Relaxed structures: P4/mmm SrNb4O6(001) on P63/mmc CaIn2P2(10-10)

4 cells of SrNb4O6(001) on 1 of CaIn2P2(10-10), with [100] along [1-210]; the film is strained by +4.7% and −3.0% in the plane and −0.2% along its normal. The learned potential PET-MAD placed the film on the substrate, for up to three pairs of terminations. DFT then relaxed up to 6 Å on each side of the interface, with the rest of the substrate held and the rest of the film rigid, and the same atoms of each slab alone.

The interface (14 Ca, 28 In, 32 Nb, 48 O, 28 P and 8 Sr atoms), relaxed in r2SCAN+rVV10:
158
Lattice="4.0356 0 0 0 17.422 0 0 0 56" pbc="T T F"
In 4.032 11.68 7.407
In 0 14.463 7.392
P 2.015 10.34 8.095
P 2.017 15.808 8.083
Ca 4.033 0.169 9.427
Ca 4.033 8.543 9.428
P 2.014 1.776 10.455
P 2.016 6.936 10.45
In 2.015 11.673 10.476
In 2.017 14.475 10.47
In 4.032 2.977 11.544
In 4.035 5.742 11.541
P 4.033 10.515 11.621
P 4.034 15.623 11.62
Ca 2.016 0.076 12.787
Ca 2.015 8.633 12.785
P 0 1.789 13.963
P 0 6.922 13.963
In 0 11.677 13.963
In 0 14.456 13.963
In 2.018 2.966 15.128
In 2.018 5.745 15.128
P 2.018 10.5 15.128
P 2.018 15.633 15.128
Ca 0 0 16.293
Ca 0 8.711 16.293
P 2.018 1.789 17.458
P 2.018 6.922 17.458
In 2.018 11.677 17.458
In 2.018 14.456 17.458
In 0 2.966 18.623
In 0 5.745 18.623
P 0 10.5 18.623
P 0 15.633 18.623
Ca 2.018 0 19.788
Ca 2.018 8.711 19.788
P 0 1.789 20.953
P 0 6.922 20.953
In 0 11.677 20.953
In 0 14.456 20.953
In 2.018 2.966 22.118
In 2.018 5.745 22.118
P 2.018 10.5 22.118
P 2.018 15.633 22.118
Ca 0 0 23.283
Ca 0 8.711 23.283
P 2.018 1.789 24.448
P 2.018 6.922 24.448
In 2.018 11.677 24.448
In 2.018 14.456 24.448
In 0 2.966 25.613
In 0 5.745 25.613
P 0 10.5 25.613
P 0 15.633 25.613
Ca 2.018 8.814 26.756
Ca 2.017 17.327 26.767
P 4.035 1.823 27.996
P 4.035 6.901 27.972
In 4.035 11.701 27.986
In 4.035 14.474 28.013
In 2.017 2.941 29.141
In 2.017 5.785 29.113
P 2.017 10.546 29.14
P 2.017 15.635 29.176
Ca 4.035 8.907 30.049
Ca 4.035 17.281 30.097
P 2.016 7.214 31.468
P 2.016 1.57 31.59
In 4.033 2.993 32.202
In 4.033 5.844 32.192
O 4.032 6.488 34.297
O 4.032 11.4 34.309
O 4.032 15.445 34.303
O 4.032 2.753 34.377
Sr 2.014 8.406 34.448
Sr 2.014 17.107 34.421
Sr 2.014 12.901 34.485
Sr 2.014 4.322 34.754
O 4.032 8.777 35.975
O 4.032 0.122 36.068
O 2.014 10.826 36.121
Nb 4.031 10.805 36.131
O 2.014 2.146 36.194
Nb 4.032 2.102 36.232
O 2.014 6.536 36.222
O 2.014 15.169 36.187
Nb 4.031 15.154 36.213
Nb 4.032 6.527 36.302
O 4.031 13.161 36.355
O 4.032 4.504 36.486
O 4.032 2.23 38.129
O 4.032 6.902 38.149
O 4.032 10.918 38.082
O 4.032 15.552 38.106
Sr 2.014 13.025 38.325
Sr 2.014 4.316 38.39
Sr 2.014 8.793 38.406
Sr 2.014 17.408 38.36
O 4.032 0.097 40.059
O 2.014 2.275 40.065
O 4.032 4.453 40.059
O 2.014 6.631 40.065
O 4.032 8.808 40.059
O 2.014 10.986 40.065
O 4.032 13.164 40.059
O 2.014 15.342 40.065
Nb 4.032 2.275 40.239
Nb 4.032 6.63 40.239
Nb 4.032 10.985 40.239
Nb 4.032 15.341 40.239
Nb 4.031 0.097 42.183
Nb 2.014 2.275 42.188
Nb 4.031 4.452 42.183
Nb 2.014 6.631 42.188
Nb 4.031 8.808 42.183
Nb 2.014 10.986 42.188
Nb 4.031 13.163 42.183
Nb 2.014 15.342 42.188
O 2.013 0.097 42.262
O 2.013 4.452 42.262
O 2.013 8.808 42.262
O 2.013 13.163 42.262
O 4.032 0.098 44.311
O 2.014 2.277 44.312
Nb 4.032 2.276 44.313
O 4.032 4.453 44.311
O 2.014 6.632 44.312
Nb 4.032 6.631 44.313
O 4.032 8.809 44.311
O 2.014 10.988 44.312
Nb 4.032 10.987 44.313
O 4.032 13.164 44.311
O 2.014 15.343 44.312
Nb 4.032 15.342 44.313
O 2.014 0.098 46.341
O 2.014 4.454 46.341
O 2.014 8.809 46.341
O 2.014 13.165 46.341
Nb 4.033 0.083 46.519
Nb 2.015 2.275 46.489
Nb 4.033 4.438 46.519
Nb 2.015 6.63 46.489
Nb 4.033 8.794 46.519
Nb 2.015 10.986 46.489
Nb 4.033 13.149 46.519
Nb 2.015 15.341 46.489
Nb 4.034 2.285 48.41
Nb 4.034 6.641 48.41
Nb 4.034 10.996 48.41
Nb 4.034 15.351 48.41
O 4.031 0.095 48.516
O 4.031 4.45 48.516
O 4.031 8.806 48.516
O 4.031 13.161 48.516
O 2.014 2.271 48.56
O 2.014 6.627 48.56
O 2.014 10.982 48.56
O 2.014 15.338 48.56

The strained slab of P4/mmm SrNb4O6(001) alone (32 Nb, 48 O and 8 Sr atoms), relaxed in r2SCAN+rVV10:
88
Lattice="4.0356 0 0 0 17.422 0 0 0 28" pbc="T T F"
O 4.028 2.582 6.892
O 4.028 6.923 6.892
O 4.028 11.293 6.892
O 4.028 15.633 6.891
Sr 2.01 4.163 7.172
Sr 2.01 8.511 7.172
Sr 2.011 12.875 7.172
Sr 2.011 17.222 7.171
O 2.011 2.145 8.75
O 2.011 10.857 8.75
O 4.029 0.131 8.809
Nb 4.029 2.137 8.779
O 4.029 4.486 8.822
O 2.011 6.499 8.753
Nb 4.029 6.491 8.782
O 4.029 8.843 8.809
Nb 4.029 10.849 8.779
O 4.029 13.197 8.821
O 2.011 15.21 8.752
Nb 4.029 15.203 8.782
O 4.029 2.402 10.692
O 4.029 6.768 10.693
O 4.029 11.113 10.692
O 4.029 15.478 10.693
Sr 2.012 0.009 10.945
Sr 2.012 4.36 10.944
Sr 2.012 8.72 10.946
Sr 2.012 13.072 10.944
O 4.03 0.119 12.631
O 2.012 2.297 12.638
O 4.03 4.474 12.631
O 2.012 6.652 12.638
O 4.03 8.83 12.631
O 2.012 11.008 12.638
O 4.03 13.185 12.631
O 2.012 15.363 12.638
Nb 4.03 2.296 12.812
Nb 4.03 6.652 12.812
Nb 4.03 11.007 12.812
Nb 4.03 15.362 12.812
O 2.012 0.118 14.834
Nb 4.029 0.118 14.755
Nb 2.013 2.297 14.761
O 2.012 4.474 14.834
Nb 4.029 4.474 14.755
Nb 2.013 6.652 14.761
O 2.012 8.829 14.834
Nb 4.029 8.829 14.755
Nb 2.013 11.008 14.761
O 2.012 13.185 14.834
Nb 4.029 13.185 14.755
Nb 2.013 15.363 14.761
O 4.031 0.119 16.883
O 2.012 2.298 16.885
Nb 4.03 2.297 16.885
O 4.031 4.475 16.883
O 2.012 6.654 16.885
Nb 4.03 6.653 16.885
O 4.031 8.83 16.883
O 2.012 11.009 16.885
Nb 4.03 11.008 16.885
O 4.031 13.186 16.883
O 2.012 15.364 16.885
Nb 4.03 15.364 16.885
O 2.013 0.12 18.914
O 2.013 4.475 18.914
O 2.013 8.831 18.914
O 2.013 13.186 18.914
Nb 4.031 0.104 19.092
Nb 2.013 2.296 19.062
Nb 4.031 4.46 19.092
Nb 2.013 6.652 19.062
Nb 4.031 8.815 19.092
Nb 2.013 11.007 19.062
Nb 4.031 13.171 19.092
Nb 2.013 15.363 19.062
Nb 4.032 2.307 20.982
Nb 4.032 6.662 20.982
Nb 4.032 11.018 20.982
Nb 4.032 15.373 20.982
O 4.029 0.116 21.089
O 2.012 2.293 21.133
O 4.029 4.472 21.089
O 2.012 6.648 21.133
O 4.029 8.827 21.089
O 2.012 11.004 21.133
O 4.029 13.183 21.089
O 2.012 15.359 21.133

The interface (14 Ca, 28 In, 32 Nb, 48 O, 28 P and 8 Sr atoms), relaxed in r2SCAN+rVV10:
158
Lattice="4.0356 0 0 0 17.422 0 0 0 56" pbc="T T F"
In 4.032 11.68 7.499
In 0 14.463 7.485
P 2.015 10.34 8.187
P 2.017 15.808 8.176
Ca 4.033 0.169 9.52
Ca 4.033 8.543 9.52
P 2.014 1.776 10.548
P 2.016 6.936 10.543
In 2.015 11.673 10.569
In 2.017 14.475 10.562
In 4.032 2.977 11.637
In 4.035 5.742 11.634
P 4.033 10.515 11.714
P 4.034 15.623 11.713
Ca 2.016 0.076 12.88
Ca 2.015 8.633 12.877
P 0 1.789 14.055
P 0 6.922 14.055
In 0 11.677 14.055
In 0 14.456 14.055
In 2.018 2.966 15.22
In 2.018 5.745 15.22
P 2.018 10.5 15.22
P 2.018 15.633 15.22
Ca 0 0 16.385
Ca 0 8.711 16.385
P 2.018 1.789 17.55
P 2.018 6.922 17.55
In 2.018 11.677 17.55
In 2.018 14.456 17.55
In 0 2.966 18.715
In 0 5.745 18.715
P 0 10.5 18.715
P 0 15.633 18.715
Ca 2.018 0 19.88
Ca 2.018 8.711 19.88
P 0 1.789 21.045
P 0 6.922 21.045
In 0 11.677 21.045
In 0 14.456 21.045
In 2.018 2.966 22.21
In 2.018 5.745 22.21
P 2.018 10.5 22.21
P 2.018 15.633 22.21
Ca 0 0 23.375
Ca 0 8.711 23.375
P 2.018 1.789 24.54
P 2.018 6.922 24.54
In 2.018 11.677 24.54
In 2.018 14.456 24.54
In 0 2.966 25.705
In 0 5.745 25.705
P 0 10.5 25.705
P 0 15.633 25.705
Ca 2.018 8.818 26.877
Ca 2.018 17.313 26.877
P 0 1.77 28.058
P 0 6.936 28.059
In 0 11.679 28.109
In 0 14.448 28.105
In 2.018 2.938 29.141
In 2.018 5.765 29.14
P 2.018 15.603 29.248
P 2.018 10.522 29.251
Ca 0.001 8.921 30.251
Ca 0 17.202 30.25
P 2.018 1.553 31.547
P 2.019 7.143 31.549
In 0.001 3.01 31.998
In 0.001 5.683 31.99
O 0.001 2.155 34.231
O 0.001 6.499 34.23
O 0.002 10.866 34.248
O 0.002 15.214 34.247
Nb 2.019 2.026 34.328
O 2.019 4.325 34.264
Nb 2.019 6.648 34.328
O 2.019 8.741 34.311
O 2.019 13.04 34.282
O 2.019 17.343 34.309
Nb 2.019 10.906 34.356
Nb 2.019 15.185 34.355
Nb 2.019 4.326 36.225
Nb 0.002 2.151 36.314
Nb 0.002 6.516 36.313
Nb 2.019 8.708 36.319
Nb 0.002 10.876 36.307
Nb 2.019 13.038 36.292
Nb 0.002 15.212 36.306
Nb 2.019 17.375 36.316
O 0.002 4.332 36.401
O 0.002 8.698 36.448
O 0.002 13.043 36.446
O 0.002 17.389 36.446
O 0.002 2.156 38.452
Nb 2.019 2.167 38.463
O 2.019 4.329 38.459
O 0.002 6.507 38.451
Nb 2.019 6.488 38.464
O 2.019 8.684 38.48
O 0.002 10.869 38.459
Nb 2.019 10.866 38.474
O 2.019 13.04 38.474
O 0.002 15.216 38.459
Nb 2.019 15.214 38.477
O 2.019 17.397 38.479
O 0.001 4.33 40.502
O 0.001 8.685 40.502
O 0.001 13.04 40.502
O 0.001 17.396 40.502
Nb 0.002 2.152 40.576
Nb 2.019 4.33 40.578
Nb 0.002 6.508 40.576
Nb 2.019 8.685 40.578
Nb 0.002 10.863 40.576
Nb 2.019 13.041 40.578
Nb 0.002 15.219 40.576
Nb 2.019 17.396 40.578
Nb 2.019 2.151 42.524
Nb 2.019 6.507 42.524
Nb 2.019 10.862 42.524
Nb 2.019 15.218 42.524
O 0.001 2.153 42.699
O 2.02 4.33 42.703
O 0.001 6.509 42.699
O 2.02 8.686 42.703
O 0.001 10.864 42.699
O 2.02 13.041 42.703
O 0.001 15.22 42.699
O 2.02 17.397 42.703
Sr 0.002 0.104 44.406
Sr 0.002 4.46 44.406
Sr 0.002 8.815 44.406
Sr 0.002 13.171 44.406
O 2.014 2.017 44.639
O 2.014 6.372 44.639
O 2.014 10.728 44.639
O 2.014 15.083 44.639
O 2.016 4.308 46.525
O 2.016 8.663 46.525
O 2.016 13.019 46.525
O 2.016 17.374 46.525
Nb 2.016 2.277 46.555
O 4.033 2.279 46.573
Nb 2.016 6.632 46.555
O 4.033 6.634 46.573
Nb 2.016 10.988 46.555
O 4.033 10.99 46.573
Nb 2.016 15.343 46.555
O 4.033 15.345 46.573
Sr 0.002 0.282 48.169
Sr 0.002 4.638 48.169
Sr 0.002 8.993 48.169
Sr 0.002 13.349 48.169
O 2.015 1.836 48.461
O 2.015 6.191 48.461
O 2.015 10.547 48.461
O 2.015 14.902 48.461

The strained slab of P4/mmm SrNb4O6(001) alone (32 Nb, 48 O and 8 Sr atoms), relaxed in r2SCAN+rVV10:
88
Lattice="4.0356 0 0 0 17.422 0 0 0 28" pbc="T T F"
O 0.006 2.146 6.92
O 0.006 6.501 6.92
O 0.006 10.857 6.92
O 0.006 15.212 6.92
Nb 2.024 2.154 7.04
O 2.023 4.323 6.955
Nb 2.024 6.509 7.04
O 2.023 8.679 6.956
Nb 2.024 10.865 7.039
O 2.023 13.034 6.956
Nb 2.024 15.221 7.04
O 2.023 17.39 6.955
Nb 0.006 2.151 8.978
Nb 2.023 4.324 8.952
Nb 0.006 6.506 8.978
Nb 2.024 8.68 8.952
Nb 0.006 10.862 8.978
Nb 2.024 13.032 8.952
Nb 0.006 15.217 8.978
Nb 2.024 17.39 8.952
O 0.006 4.327 9.11
O 0.006 8.682 9.109
O 0.006 13.038 9.109
O 0.006 17.393 9.11
O 0.006 2.149 11.128
Nb 2.024 2.146 11.143
O 2.023 4.325 11.143
O 0.006 6.504 11.128
Nb 2.024 6.501 11.143
O 2.023 8.68 11.143
O 0.006 10.859 11.128
Nb 2.024 10.857 11.143
O 2.023 13.036 11.143
O 0.006 15.215 11.128
Nb 2.024 15.213 11.144
O 2.023 17.391 11.143
Nb 0.007 2.147 13.245
O 0.005 4.324 13.17
Nb 2.023 4.325 13.246
Nb 0.007 6.503 13.245
O 0.005 8.68 13.17
Nb 2.023 8.68 13.246
Nb 0.007 10.858 13.245
O 0.005 13.036 13.17
Nb 2.023 13.036 13.246
Nb 0.007 15.214 13.245
O 0.005 17.391 13.17
Nb 2.023 17.391 13.246
Nb 2.023 2.146 15.192
Nb 2.023 6.502 15.192
Nb 2.023 10.857 15.192
Nb 2.023 15.213 15.192
O 0.006 2.148 15.367
O 2.024 4.325 15.371
O 0.006 6.504 15.367
O 2.024 8.681 15.371
O 0.006 10.859 15.367
O 2.024 13.036 15.371
O 0.006 15.215 15.367
O 2.024 17.392 15.371
Sr 0.007 0.099 17.075
Sr 0.007 4.455 17.075
Sr 0.007 8.81 17.075
Sr 0.007 13.166 17.075
O 2.018 2.012 17.308
O 2.018 6.367 17.308
O 2.018 10.723 17.308
O 2.018 15.078 17.308
O 0.001 2.274 19.241
Nb 2.021 2.272 19.223
O 2.02 4.303 19.194
O 0.001 6.629 19.241
Nb 2.021 6.627 19.223
O 2.02 8.658 19.194
O 0.001 10.985 19.241
Nb 2.021 10.983 19.223
O 2.02 13.014 19.194
O 0.001 15.34 19.241
Nb 2.021 15.338 19.223
O 2.02 17.369 19.194
Sr 0.006 0.278 20.838
Sr 0.006 4.633 20.838
Sr 0.006 8.988 20.838
Sr 0.006 13.344 20.838
O 2.02 1.831 21.129
O 2.02 6.186 21.129
O 2.02 10.542 21.129
O 2.02 14.897 21.129
